Relaxed structures: CaPd2Sn

The outermost plane of Sn on both faces of a (100) film of CaPd2Sn was replaced by Al, Ge or Pb. The film has 16 atoms in its cell. They relaxed, at the in-plane lattice that an earlier step gave it.

A (100) film of CaPd2Sn, about 8 Å thick (on the ordered crystal's own axes), relaxed in PBEsol:
16
Lattice="6.1871 0 0 0 7.1218 0 0 0 20.283" pbc="T T F"
Ca 3.915 0.153 6.968
Sn 0.846 6.599 7.304
Pd 5.993 1.944 7.862
Pd 5.345 4.797 8.071
Pd 2.692 5.367 8.808
Sn 3.788 2.876 8.973
Pd 2.041 0.948 9.212
Ca 5.387 7.086 10.12
Ca 0.801 3.525 10.163
Pd 4.146 4.509 11.071
Sn 2.399 6.436 11.31
Pd 3.496 1.806 11.475
Pd 0.842 1.236 12.212
Pd 0.195 5.505 12.421
Sn 5.342 3.038 12.979
Ca 2.272 3.714 13.315

A (100) film of CaPd2Sn, about 8 Å thick (on the ordered crystal's own axes), relaxed in r2SCAN:
16
Lattice="6.1871 0 0 0 7.1218 0 0 0 20.283" pbc="T T F"
Ca 3.909 0.17 6.897
Sn 0.85 6.607 7.231
Pd 6.001 1.962 7.823
Pd 5.351 4.801 8.025
Pd 2.665 5.347 8.792
Sn 3.803 2.877 8.983
Pd 2.056 0.94 9.181
Ca 5.392 7.066 10.098
Ca 0.795 3.505 10.185
Pd 4.131 4.501 11.102
Sn 2.384 6.437 11.3
Pd 3.522 1.786 11.491
Pd 0.836 1.24 12.258
Pd 0.187 5.523 12.46
Sn 5.337 3.046 13.052
Ca 2.278 3.731 13.386

A (100) film of CaPd2Sn, about 8 Å thick (on the ordered crystal's own axes), with Al for the outermost Sn, relaxed in PBEsol:
16
Lattice="6.1871 0 0 0 7.1218 0 0 0 19.3472" pbc="T T F"
Ca 3.991 0.155 6.52
Al 0.858 6.544 7.303
Pd 6.081 1.808 7.432
Pd 5.395 4.833 7.441
Pd 2.828 5.427 8.314
Sn 3.871 2.898 8.42
Pd 2.143 0.93 8.73
Ca 0.893 3.614 9.561
Ca 5.294 0.053 9.787
Pd 4.044 4.491 10.617
Sn 2.316 6.459 10.927
Pd 3.36 1.866 11.033
Pd 0.792 1.272 11.907
Pd 0.106 5.369 11.915
Al 5.329 2.983 12.044
Ca 2.197 3.716 12.827

A (100) film of CaPd2Sn, about 8 Å thick (on the ordered crystal's own axes), with Al for the outermost Sn, relaxed in r2SCAN:
16
Lattice="6.1871 0 0 0 7.1218 0 0 0 19.3472" pbc="T T F"
Ca 3.99 0.165 6.463
Pd 5.404 4.827 7.343
Al 0.865 6.538 7.272
Pd 6.096 1.809 7.392
Pd 2.835 5.422 8.29
Sn 3.885 2.902 8.405
Pd 2.154 0.921 8.715
Ca 0.89 3.623 9.55
Ca 5.297 0.062 9.797
Pd 4.033 4.482 10.632
Sn 2.302 6.463 10.942
Pd 3.352 1.861 11.057
Pd 0.783 1.267 12.004
Pd 0.091 5.37 11.955
Al 5.322 2.977 12.076
Ca 2.197 3.726 12.884

A (100) film of CaPd2Sn, about 8 Å thick (on the ordered crystal's own axes), with Ge for the outermost Sn, relaxed in PBEsol:
16
Lattice="6.1871 0 0 0 7.1218 0 0 0 19.3472" pbc="T T F"
Ca 3.905 0.081 6.566
Ge 0.824 6.642 7.156
Pd 6.006 1.836 7.397
Pd 5.412 4.879 7.606
Pd 2.643 5.383 8.337
Sn 3.822 2.909 8.44
Pd 2.071 0.956 8.77
Ca 0.829 3.523 9.638
Ca 5.358 7.084 9.709
Pd 4.116 4.517 10.577
Sn 2.365 6.47 10.908
Pd 3.544 1.822 11.01
Pd 0.775 1.318 11.741
Pd 0.181 5.397 11.95
Ge 5.363 3.081 12.191
Ca 2.282 3.642 12.781

A (100) film of CaPd2Sn, about 8 Å thick (on the ordered crystal's own axes), with Ge for the outermost Sn, relaxed in r2SCAN:
16
Lattice="6.1871 0 0 0 7.1218 0 0 0 19.3472" pbc="T T F"
Ca 3.893 0.075 6.507
Ge 0.827 6.665 7.074
Pd 6.008 1.863 7.354
Pd 5.443 4.869 7.552
Pd 2.607 5.367 8.322
Sn 3.83 2.918 8.446
Pd 2.083 0.951 8.742
Ca 0.816 3.5 9.668
Ca 5.371 7.061 9.679
Pd 4.104 4.512 10.605
Sn 2.357 6.479 10.901
Pd 3.58 1.806 11.025
Pd 0.744 1.308 11.796
Pd 0.179 5.424 11.993
Ge 5.36 3.105 12.274
Ca 2.294 3.636 12.84

A (100) film of CaPd2Sn, about 8 Å thick (on the ordered crystal's own axes), with Pb for the outermost Sn, relaxed in PBEsol:
16
Lattice="6.1871 0 0 0 7.1218 0 0 0 19.3472" pbc="T T F"
Ca 3.904 0.187 6.513
Pb 0.849 6.573 6.647
Pd 5.987 1.981 7.412
Pd 5.326 4.796 7.647
Pd 2.67 5.353 8.351
Sn 3.764 2.872 8.518
Pd 2.026 0.94 8.731
Ca 5.416 7.067 9.615
Ca 0.772 3.507 9.733
Pd 4.161 4.501 10.616
Sn 2.423 6.433 10.83
Pd 3.517 1.792 10.997
Pd 0.861 1.235 11.7
Pd 0.2 5.542 11.935
Pb 5.338 3.012 12.7
Ca 2.283 3.748 12.835

A (100) film of CaPd2Sn, about 8 Å thick (on the ordered crystal's own axes), with Pb for the outermost Sn, relaxed in r2SCAN:
16
Lattice="6.1871 0 0 0 7.1218 0 0 0 19.3472" pbc="T T F"
Ca 3.9 0.208 6.443
Pb 0.853 6.577 6.575
Pd 5.996 1.996 7.374
Pd 5.331 4.8 7.601
Pd 2.645 5.332 8.334
Sn 3.782 2.873 8.531
Pd 2.041 0.934 8.699
Ca 5.42 7.049 9.593
Ca 0.767 3.488 9.754
Pd 4.146 4.495 10.648
Sn 2.405 6.434 10.817
Pd 3.542 1.771 11.013
Pd 0.856 1.239 11.746
Pd 0.191 5.557 11.973
Pb 5.334 3.016 12.772
Ca 2.287 3.769 12.904
